Relaxed point defects in Ba2PCl (R-3m)

Each is one defect in a periodic cell, named by the atoms that it adds and removes. Nearby atoms may have rearranged, and its site needn't be the most stable one. Unless it was free, the lattice is the bulk crystal's, which may come from another functional.

One Cl vacancy (Ba24Cl11P12, charge -1), loosely relaxed in r2SCAN+rVV10:
47
Lattice="-9.2875 2.6811 -7.4505 -2.3219 -9.3837 -7.4505 -11.6093 1.3405 7.4505" pbc="T T T"
P -11.601 -6.696 -14.841
Cl -11.615 -4.004 -11.178
Ba -11.614 -6.701 -9.17
Ba -6.962 -6.7 -9.166
Ba -13.926 -2.671 -9.153
Ba -9.286 -2.674 -9.161
P -13.941 -5.354 -7.491
P -9.296 -5.363 -7.519
P -4.656 -5.375 -7.456
P -11.592 -1.338 -7.456
P -6.984 -1.337 -7.453
P -18.567 -5.365 -7.416
Ba -16.238 -4.023 -5.755
Ba -7.007 -4.04 -5.753
Ba -13.926 0.005 -5.776
Ba -9.341 -8.014 -5.739
Ba -4.648 -8.041 -5.745
Ba -11.613 -4.076 -5.736
Ba -20.896 -4.019 -5.736
Ba -9.29 -0.001 -5.748
Cl -16.31 -6.687 -3.743
Cl -6.908 -6.717 -3.719
Cl -18.542 -2.659 -3.729
Cl -4.644 -2.677 -3.727
Cl -13.951 -2.627 -3.726
Cl -9.276 -2.622 -3.718
Cl -16.231 1.298 -3.729
Cl -11.644 1.322 -3.731
Cl -6.963 1.33 -3.728
Ba -13.88 -5.389 -1.722
Ba -9.341 -5.39 -1.721
Ba -16.262 -1.341 -1.683
Ba -11.615 -1.348 -1.7
Ba -6.956 -1.338 -1.702
Ba -2.28 -1.316 -1.705
Ba -18.573 2.74 -1.721
Ba -13.946 2.691 -1.702
P -11.612 -4.009 0.03
P -6.97 -4.022 -0.024
P -13.93 0.007 0.018
P -9.287 -0.007 -0.038
P -4.632 0.019 -0.004
Ba -13.944 -2.677 1.697
Ba -9.281 -2.665 1.693
Ba -16.262 1.335 1.698
Ba -11.556 1.376 1.716
Cl -11.625 -1.395 3.708

One P vacancy (Ba24Cl12P11, charge +3), relaxed in r2SCAN+rVV10:
47
Lattice="-9.2875 2.6811 -7.4505 -2.3219 -9.3837 -7.4505 -11.6093 1.3405 7.4505" pbc="T T T"
Cl -11.611 -4.116 -11.261
Ba -6.962 -6.715 -9.181
Ba -9.293 -2.682 -9.18
Ba -11.605 -6.704 -9.142
Ba -13.943 -2.698 -9.133
P -13.936 -5.353 -7.454
P -9.263 -5.355 -7.472
P -16.25 -1.345 -7.452
P -11.55 -1.269 -7.463
P -18.666 -5.378 -7.444
Ba -9.319 -8.025 -5.788
Ba -11.604 -4.066 -5.788
Ba -16.232 -4.02 -5.774
Ba -6.977 -4.032 -5.794
Ba -13.923 0 -5.758
Ba -4.861 -7.928 -5.61
Ba -20.668 -3.893 -5.601
Ba -9.292 -0.256 -5.609
Cl -11.534 1.379 -3.798
Cl -7.046 1.382 -3.811
Cl -11.677 -6.748 -3.662
Cl -7.004 -6.684 -3.714
Cl -18.515 -2.652 -3.708
Cl -9.286 -2.734 -3.715
Cl -4.7 -2.717 -3.749
Cl -13.929 -2.636 -3.742
Cl -16.211 1.316 -3.743
Cl -16.168 -6.75 -3.646
Ba -2.547 -1.474 -1.856
Ba -13.92 -5.115 -1.848
Ba -18.353 2.559 -1.846
Ba -9.292 -5.369 -1.696
Ba -6.983 -1.351 -1.681
Ba -16.238 -1.336 -1.664
Ba -11.609 -1.305 -1.668
Ba -13.896 2.656 -1.67
P -16.203 -4.108 -0.004
P -11.664 -4.1 0.007
P -13.951 -0.016 0.014
P -9.278 -0.015 -0.002
P -4.549 0.009 -0.011
P -18.621 0.079 -0.004
Ba -13.922 -2.688 1.723
Ba -9.27 -2.671 1.675
Ba -16.251 1.344 1.723
Ba -11.611 1.336 1.684
Cl -11.604 -1.25 3.806

One P vacancy (Ba24Cl12P11, charge +1), relaxed in r2SCAN+rVV10:
47
Lattice="-9.2875 2.6811 -7.4505 -2.3219 -9.3837 -7.4505 -11.6093 1.3405 7.4505" pbc="T T T"
Cl -11.603 -4.02 -11.191
Ba -11.606 -6.707 -9.155
Ba -6.973 -6.707 -9.161
Ba -9.29 -2.693 -9.16
Ba -13.927 -2.684 -9.143
P -18.621 -5.368 -7.458
P -13.933 -5.359 -7.454
P -9.282 -5.363 -7.455
P -16.251 -1.344 -7.453
P -11.582 -1.303 -7.448
Ba -9.293 -8.041 -5.766
Ba -4.665 -8.031 -5.752
Ba -16.253 -4.027 -5.764
Ba -11.607 -4.033 -5.765
Ba -6.971 -4.029 -5.767
Ba -20.87 -4.012 -5.749
Ba -13.938 -0.009 -5.746
Ba -9.284 -0.033 -5.748
Cl -16.254 -6.708 -3.717
Cl -11.605 -6.703 -3.72
Cl -6.939 -6.717 -3.738
Cl -18.589 -2.693 -3.733
Cl -13.933 -2.709 -3.72
Cl -9.28 -2.663 -3.737
Cl -4.625 -2.675 -3.724
Cl -16.275 1.347 -3.72
Cl -11.608 1.334 -3.738
Cl -6.959 1.34 -3.741
Ba -9.276 -5.361 -1.709
Ba -13.929 -5.337 -1.707
Ba -2.344 -1.357 -1.707
Ba -16.243 -1.341 -1.689
Ba -11.607 -1.336 -1.691
Ba -6.962 -1.342 -1.692
Ba -18.55 2.663 -1.704
Ba -13.922 2.673 -1.691
P -16.233 -4.058 -0.004
P -11.632 -4.066 -0.008
P -18.591 0.029 -0.003
P -13.932 -0.006 -0.004
P -9.281 -0.009 -0.002
P -4.594 -0.002 0.003
Ba -13.924 -2.676 1.702
Ba -9.289 -2.685 1.686
Ba -16.24 1.336 1.703
Ba -11.609 1.336 1.697
Cl -11.612 -1.346 3.734

One Ba vacancy (Ba23Cl12P12, charge -2), relaxed in r2SCAN+rVV10:
47
Lattice="-9.2875 2.6811 -7.4505 -2.3219 -9.3837 -7.4505 -11.6093 1.3405 7.4505" pbc="T T T"
Cl -11.594 -3.834 -11.264
Ba -7.041 -6.694 -9.103
Ba -13.899 -2.751 -9.131
Ba -9.314 -2.757 -9.101
P -18.608 -5.35 -7.489
P -11.6 -1.337 -7.432
P -14.065 -5.279 -7.34
P -9.14 -5.283 -7.301
Ba -9.354 -8.011 -5.842
Ba -11.61 -4.103 -5.842
Ba -13.961 -0.021 -5.777
Ba -4.627 -8.057 -5.716
Ba -20.939 -4.048 -5.736
Ba -16.305 -4.008 -5.731
Ba -6.9 -3.988 -5.705
Ba -9.287 0.014 -5.718
Cl -11.759 1.251 -3.817
Cl -6.794 1.255 -3.814
Cl -16.258 -6.727 -3.707
Cl -11.616 -6.71 -3.741
Cl -6.928 -6.712 -3.72
Cl -18.632 -2.718 -3.678
Cl -13.945 -2.675 -3.712
Cl -9.271 -2.651 -3.72
Cl -4.573 -2.645 -3.717
Cl -16.252 1.32 -3.713
Ba -13.941 -5.362 -1.718
Ba -9.286 -5.366 -1.726
Ba -16.239 -1.337 -1.695
Ba -11.535 -1.294 -1.712
Ba -7.005 -1.285 -1.68
Ba -2.327 -1.348 -1.686
Ba -18.577 2.666 -1.719
Ba -13.85 2.714 -1.711
P -13.905 0.008 -0.054
P -11.611 -4.061 -0.039
P -16.226 -4.028 -0.009
P -6.984 -4.037 -0.044
P -18.563 0.021 -0.01
P -4.632 0 0.018
P -9.278 -0.164 0.108
Ba -11.539 1.377 1.583
Ba -13.886 -2.659 1.653
Ba -9.298 -2.74 1.719
Ba -16.207 1.362 1.654
Cl -11.63 -1.339 3.742
P -11.614 1.333 7.44

One interstitial Cl atom (Ba24Cl13P12, charge -1), relaxed in r2SCAN+rVV10:
49
Lattice="-9.2875 2.6811 -7.4505 -2.3219 -9.3837 -7.4505 -11.6093 1.3405 7.4505" pbc="T T T"
P -11.561 -6.679 -14.804
Cl -11.581 -3.973 -11.191
Ba -11.613 -6.706 -9.193
Ba -6.971 -6.711 -9.114
Ba -13.902 -2.67 -9.127
Ba -9.296 -2.686 -9.112
P -13.934 -5.388 -7.503
P -9.343 -5.398 -7.464
P -18.551 -5.344 -7.494
P -4.649 -5.355 -7.436
P -6.961 -1.351 -7.438
P -11.604 -1.384 -7.341
Ba -20.844 -3.993 -5.755
Ba -16.239 -4.001 -5.821
Ba -7.011 -4.048 -5.805
Ba -9.351 -8.044 -5.745
Ba -4.629 -7.989 -5.703
Ba -11.638 -4.082 -5.746
Ba -13.954 -0.015 -5.666
Ba -9.233 -0.02 -5.703
Cl -6.989 -6.682 -3.75
Cl -13.931 -2.741 -3.755
Cl -9.28 -2.716 -3.75
Cl -16.305 1.368 -3.757
Cl -11.55 1.371 -3.775
Cl -11.65 -6.729 -3.724
Cl -16.251 -6.231 -3.651
Cl -5.064 -2.927 -3.657
Cl -18.605 -2.701 -3.74
Cl -6.909 1.339 -3.742
Ba -16.302 -1.371 -1.775
Ba -11.583 -1.362 -1.802
Ba -13.934 2.709 -1.802
Ba -13.929 -5.367 -1.666
Ba -9.256 -5.345 -1.71
Ba -6.939 -1.324 -1.677
Ba -18.576 2.681 -1.668
Ba -2.308 -1.338 -1.413
P -13.94 -0.01 -0.363
P -9.31 0.009 -0.052
P -11.579 -4.015 -0.041
P -6.923 -3.998 0
P -4.674 0.025 0.108
Ba -9.262 -2.682 1.631
Ba -13.918 -2.631 1.618
Ba -16.203 1.324 1.617
Ba -11.67 1.304 1.613
Cl -13.945 -0.007 3.123
Cl -11.202 -1.577 3.8

Cl in place of one P atom (Ba24Cl13P11, charge +2), relaxed in r2SCAN+rVV10:
48
Lattice="-9.2875 2.6811 -7.4505 -2.3219 -9.3837 -7.4505 -11.6093 1.3405 7.4505" pbc="T T T"
Cl -11.604 -4.086 -11.241
Ba -6.975 -6.71 -9.165
Ba -9.293 -2.695 -9.165
Ba -11.602 -6.704 -9.137
Ba -13.93 -2.691 -9.14
P -18.634 -5.367 -7.464
P -13.934 -5.356 -7.456
P -9.269 -5.358 -7.45
P -11.575 -1.291 -7.448
Ba -9.304 -8.038 -5.77
Ba -16.244 -4.028 -5.772
Ba -11.609 -4.048 -5.77
Ba -6.965 -4.027 -5.775
Ba -4.751 -7.983 -5.706
Ba -20.782 -3.96 -5.709
Ba -9.284 -0.132 -5.705
Ba -13.941 -0.011 -5.742
Cl -9.275 -2.664 -3.75
Cl -11.552 1.369 -3.786
Cl -7.016 1.372 -3.792
Cl -16.198 -6.739 -3.672
Cl -11.656 -6.735 -3.678
Cl -6.939 -6.71 -3.75
Cl -18.589 -2.697 -3.743
Cl -13.935 -2.705 -3.713
Cl -4.624 -2.674 -3.72
Cl -16.272 1.341 -3.713
Ba -13.927 -5.239 -1.759
Ba -2.43 -1.41 -1.756
Ba -18.462 2.613 -1.759
Ba -9.271 -5.358 -1.718
Ba -16.247 -1.343 -1.688
Ba -11.602 -1.323 -1.689
Ba -6.969 -1.342 -1.689
Ba -13.907 2.67 -1.691
P -16.22 -4.075 -0.007
P -11.638 -4.078 -0.014
P -6.962 -4.025 -0.004
P -18.6 0.047 -0.006
P -13.943 -0.012 -0.015
P -9.278 -0.013 -0.005
P -4.579 -0.003 0.002
Ba -13.919 -2.673 1.703
Ba -9.284 -2.678 1.679
Ba -16.235 1.339 1.703
Ba -11.612 1.334 1.677
Cl -11.608 -1.282 3.78
Cl -11.606 1.338 7.444
